Relaxed structures from a DFT study of the recoil ejection of Cl from the surface of Si(111), with one H on each top Si atom, then modified (H replaced by Cl: 2.6 per nm²)

They can include metastable forms, forms that only their symmetry keeps from distorting, and reference structures, such as a clean host or a free molecule. Many lattices were held, and may come from another functional. Learned potentials proposed many of the starting structures, and made any amorphous part.

A slab (3 Cl, 15 H and 54 Si atoms), relaxed in r2SCAN with the first 27 atoms held:
72
Lattice="11.531 0 0 -5.7655 9.9861 0 0 0 24.6" pbc="T T F"
H 1.922 1.11 2
H 5.765 1.11 2
H 9.609 1.11 2
H 0 4.438 2
H 3.844 4.438 2
H 7.687 4.438 2
H -1.922 7.767 2
H 1.922 7.767 2
H 5.766 7.767 2
Si 1.922 1.11 3.496
Si 5.765 1.11 3.496
Si 9.609 1.11 3.496
Si 0 4.438 3.496
Si 3.844 4.438 3.496
Si 7.687 4.438 3.496
Si -1.922 7.767 3.496
Si 1.922 7.767 3.496
Si 5.766 7.767 3.496
Si 0 0 4.28
Si 3.844 0 4.28
Si 7.687 0 4.28
Si -1.922 3.329 4.28
Si 1.922 3.329 4.28
Si 5.766 3.329 4.28
Si -3.844 6.657 4.28
Si 0 6.657 4.28
Si 3.844 6.657 4.28
Si -0.001 0.001 6.629
Si 3.843 0.002 6.629
Si 7.686 0.002 6.629
Si -1.922 3.331 6.629
Si 1.92 3.331 6.629
Si 5.765 3.33 6.629
Si -3.845 6.659 6.629
Si -0.001 6.658 6.629
Si 3.843 6.659 6.629
Si -0.001 2.22 7.415
Si 3.843 2.221 7.415
Si 7.687 2.221 7.415
Si -1.923 5.549 7.415
Si 1.922 5.549 7.415
Si 5.765 5.549 7.415
Si -3.844 8.878 7.415
Si -0.001 8.878 7.415
Si 3.843 8.878 7.415
Si -0.001 2.21 9.768
Si 3.833 2.227 9.768
Si 7.696 2.227 9.767
Si 5.764 5.539 9.768
Si -1.933 5.556 9.768
Si 1.93 5.556 9.767
Si -3.835 8.884 9.768
Si -0.001 8.868 9.768
Si 3.833 8.884 9.768
Si 1.921 1.112 10.549
Si 5.765 1.112 10.497
Si 9.608 1.112 10.549
Si -0.001 4.44 10.497
Si 3.842 4.441 10.549
Si 7.687 4.44 10.549
Si -1.923 7.769 10.549
Si 1.921 7.769 10.549
Si 5.765 7.769 10.497
H 1.921 1.111 12.039
H 9.608 1.112 12.039
H 3.843 4.44 12.039
H 7.686 4.44 12.039
H -1.923 7.769 12.039
H 1.921 7.769 12.039
Cl 5.765 1.112 12.579
Cl -0.001 4.441 12.579
Cl 5.765 7.77 12.579
